Relaxed structures: P63/mmc Ti3Al(0001) on P63/mmc Ti2AlC(0001)

4 cells of Ti3Al(0001) on 13 of Ti2AlC(0001), with [2-1-10] along [7-5-20]; the film is strained by −4.2% and −4.2% in the plane and +2.2% along its normal. The learned potential PET-MAD placed the film on the substrate, for up to three pairs of terminations. DFT then relaxed up to 6 Å on each side of the interface, with the rest of the substrate held and the rest of the film rigid, and the same atoms of each slab alone.

The strained slab of P63/mmc Ti3Al(0001) alone (20 Al and 60 Ti atoms), relaxed in r2SCAN+rVV10:
80
Lattice="-3.052 10.5724 0 -7.63 -7.9293 0 0 0 23.04" pbc="T T F"
Al -6.118 -3.525 6.737
Al -2.303 0.44 6.737
Al -7.644 1.761 6.737
Al -3.829 5.726 6.737
Ti -8.05 -5.482 6.873
Ti -8.8 -2.913 6.85
Ti -4.234 -1.518 6.873
Ti -6.847 -0.871 6.876
Ti -9.575 -0.196 6.873
Ti -4.985 1.052 6.85
Ti -10.326 2.373 6.85
Ti -3.032 3.094 6.876
Ti -5.761 3.769 6.873
Ti -8.373 4.415 6.876
Ti -6.511 6.338 6.85
Ti -4.558 8.38 6.876
Ti -6.49 -5.031 9.142
Ti -4.62 -3.09 9.138
Ti -7.238 -2.442 9.139
Ti -2.675 -1.066 9.142
Ti -8.016 0.255 9.142
Ti -0.805 0.875 9.138
Ti -3.423 1.523 9.139
Ti -6.146 2.196 9.138
Ti -8.764 2.845 9.139
Ti -4.201 4.22 9.142
Ti -2.331 6.161 9.138
Ti -4.949 6.809 9.139
Al -5.353 -0.439 9.173
Al -1.538 3.526 9.173
Al -6.879 4.847 9.173
Al -3.064 8.812 9.173
Ti -8.048 -5.487 11.52
Al -6.118 -3.526 11.518
Ti -8.793 -2.894 11.52
Ti -4.233 -1.523 11.52
Ti -6.85 -0.871 11.521
Ti -9.574 -0.201 11.52
Al -2.303 0.438 11.518
Ti -4.978 1.071 11.52
Al -7.644 1.76 11.518
Ti -10.319 2.393 11.52
Ti -3.035 3.093 11.521
Ti -5.759 3.764 11.52
Ti -8.376 4.415 11.521
Al -3.829 5.725 11.518
Ti -6.504 6.357 11.52
Ti -4.561 8.38 11.521
Ti -6.491 -5.045 13.898
Ti -4.608 -3.09 13.897
Ti -7.243 -2.436 13.897
Ti -2.676 -1.08 13.898
Al -5.352 -0.441 13.86
Ti -8.017 0.242 13.898
Ti -0.793 0.874 13.897
Ti -3.428 1.529 13.897
Ti -6.134 2.196 13.897
Ti -8.769 2.85 13.897
Al -1.537 3.523 13.86
Ti -4.202 4.206 13.898
Al -6.878 4.845 13.86
Ti -2.319 6.16 13.897
Ti -4.954 6.815 13.897
Al -3.063 8.81 13.86
Ti -8.08 -5.463 16.196
Ti -8.81 -2.936 16.195
Ti -4.265 -1.499 16.196
Ti -6.816 -0.866 16.191
Ti -9.606 -0.177 16.196
Ti -4.995 1.028 16.195
Ti -10.336 2.35 16.195
Ti -3.001 3.098 16.191
Ti -5.791 3.787 16.196
Ti -8.341 4.42 16.191
Ti -6.521 6.314 16.195
Ti -4.527 8.384 16.191
Al -6.122 -3.529 16.295
Al -2.307 0.435 16.295
Al -7.648 1.757 16.295
Al -3.833 5.721 16.295

The interface (46 Al, 26 C and 112 Ti atoms), relaxed in r2SCAN+rVV10:
184
Lattice="-3.052 10.5724 0 -7.63 -7.9293 0 0 0 38.4" pbc="T T F"
Ti -7.629 -6.17 7.627
Ti -6.103 -3.527 7.627
Ti -7.629 -0.884 7.627
Ti -4.577 -0.884 7.627
Ti -1.525 -0.883 7.627
Ti -9.155 1.76 7.627
Ti -6.103 1.76 7.627
Ti -3.051 1.76 7.627
Ti -7.629 4.403 7.627
Ti -4.577 4.403 7.627
Ti -1.525 4.403 7.627
Ti -6.103 7.046 7.627
Ti -3.051 7.046 7.627
C -6.102 -5.289 8.777
C -7.628 -2.646 8.777
C -4.576 -2.646 8.777
C -9.154 -0.003 8.777
C -6.102 -0.003 8.777
C -3.05 -0.003 8.777
C -10.68 2.64 8.777
C -7.628 2.64 8.777
C -4.576 2.64 8.777
C -1.524 2.64 8.777
C -6.102 5.283 8.777
C -3.05 5.283 8.777
C -4.576 7.926 8.777
Ti -7.627 -4.408 9.926
Ti -4.575 -4.408 9.926
Ti -9.153 -1.765 9.926
Ti -6.101 -1.765 9.926
Ti -3.049 -1.765 9.926
Ti -7.627 0.878 9.926
Ti -4.575 0.878 9.926
Ti -1.523 0.878 9.926
Ti -9.153 3.522 9.926
Ti -6.101 3.522 9.926
Ti -3.049 3.522 9.926
Ti -4.575 6.165 9.926
Ti -3.049 8.808 9.926
Al -7.63 -6.167 12.184
Al -6.104 -3.524 12.184
Al -7.63 -0.881 12.184
Al -4.578 -0.881 12.184
Al -1.526 -0.881 12.184
Al -9.156 1.762 12.184
Al -6.104 1.762 12.184
Al -3.052 1.762 12.184
Al -7.63 4.405 12.184
Al -4.578 4.405 12.184
Al -1.526 4.405 12.184
Al -6.104 7.048 12.184
Al -3.052 7.048 12.184
Ti -3.047 -1.779 14.434
Ti -4.592 0.879 14.432
Ti -1.517 0.887 14.431
Ti -7.619 -4.399 14.461
Ti -4.57 -4.413 14.463
Ti -9.156 -1.764 14.471
Ti -6.106 -1.76 14.452
Ti -7.644 0.882 14.463
Ti -9.155 3.528 14.461
Ti -6.111 3.515 14.461
Ti -3.047 3.518 14.45
Ti -4.575 6.149 14.463
Ti -3.054 8.802 14.453
C -3.051 -0.004 15.544
C -6.095 -5.279 15.616
C -7.619 -2.635 15.617
C -4.563 -2.641 15.593
C -9.169 -0.001 15.622
C -6.116 -0.002 15.592
C -0.011 0.006 15.591
C -7.64 2.64 15.619
C -4.579 2.624 15.592
C -1.516 2.648 15.589
C -6.097 5.273 15.617
C -3.045 5.269 15.617
C -4.572 7.915 15.592
Ti -6.069 -3.496 16.75
Ti -4.564 -0.862 16.708
Ti -1.548 -0.878 16.708
Ti -3.039 1.737 16.707
Ti -9.198 1.778 16.748
Ti -4.566 4.355 16.747
Ti -7.638 -6.157 16.75
Ti -7.639 -0.867 16.765
Ti -6.106 1.744 16.752
Ti -7.626 4.403 16.763
Ti -1.505 4.399 16.761
Ti -6.086 7.048 16.755
Ti -3.062 7.027 16.765
Al -7.384 -4.336 19.012
Al -4.523 -4.337 19.029
Al -3.186 -1.665 19.003
Al -6.03 -1.341 18.99
Al -1.541 0.721 19
Al -4.413 0.943 19.004
Al -7.826 1.072 19.018
Al -2.718 3.254 18.988
Al -6.06 3.433 19.032
Al -9.25 3.55 19.028
Al -4.643 5.89 19.018
Al -3.468 8.641 18.99
Al -9.164 -1.822 19.153
Al -7.65 -7.035 21.335
Al -3.817 -3.073 21.333
Ti -6.568 -2.603 21.341
Ti -1.875 -1.03 21.349
Ti -2.751 1.541 21.349
Al -5.345 2.19 21.338
Ti -3.566 4.337 21.339
Ti -5.794 -5.081 21.387
Ti -8.575 -4.373 21.406
Ti -4.548 -0.504 21.36
Ti -7.188 0.067 21.408
Ti -9.741 0.919 21.351
Ti -7.97 2.826 21.385
Ti -6.111 4.91 21.388
Ti -4.113 6.964 21.406
Al -9.169 -1.754 21.679
Al -6.903 -3.988 23.728
Ti -4.982 -2.012 23.665
Al -3.06 0.004 23.71
Ti -5.692 0.716 23.686
Al -8.365 1.313 23.727
Ti -1.127 1.927 23.68
Ti -3.841 2.675 23.664
Ti -6.457 3.307 23.689
Ti -9.177 3.934 23.686
Al -4.595 5.327 23.727
Ti -7.276 5.982 23.692
Ti -5.413 7.94 23.677
Ti -3.408 9.923 23.672
Ti -7.622 -1.346 23.77
Ti -1.947 4.63 23.776
Ti -2.666 7.301 23.773
Al -7.637 -7.043 26.074
Ti -5.753 -5.04 26.076
Ti -8.369 -4.388 26.076
Al -3.822 -3.078 26.074
Ti -6.498 -2.446 26.075
Al -9.163 -1.757 26.074
Ti -1.938 -1.075 26.076
Ti -4.554 -0.423 26.076
Ti -7.279 0.247 26.076
Ti -9.895 0.898 26.076
Ti -2.683 1.519 26.075
Al -5.348 2.208 26.074
Ti -8.024 2.84 26.075
Ti -3.464 4.211 26.076
Ti -6.08 4.863 26.076
Ti -4.209 6.805 26.075
Al -6.871 -3.958 28.415
Al -3.056 0.007 28.415
Al -8.397 1.328 28.415
Al -4.582 5.293 28.415
Ti -4.947 -1.988 28.453
Ti -7.654 -1.321 28.453
Ti -5.722 0.69 28.453
Ti -1.132 1.977 28.453
Ti -3.838 2.644 28.453
Ti -6.473 3.298 28.453
Ti -9.18 3.965 28.453
Ti -1.907 4.654 28.453
Ti -7.248 5.976 28.453
Ti -2.658 7.263 28.453
Ti -5.364 7.93 28.453
Ti -3.433 9.94 28.453
Ti -8.335 -4.383 30.747
Ti -4.52 -0.419 30.747
Ti -9.861 0.903 30.747
Ti -6.046 4.868 30.747
Ti -5.784 -5.015 30.752
Ti -6.515 -2.488 30.75
Ti -1.969 -1.051 30.752
Ti -7.31 0.271 30.752
Ti -2.7 1.476 30.75
Ti -8.041 2.798 30.75
Ti -3.495 4.235 30.752
Ti -4.226 6.762 30.75
Al -7.641 -7.046 30.851
Al -3.826 -3.082 30.851
Al -9.167 -1.76 30.851
Al -5.352 2.205 30.851
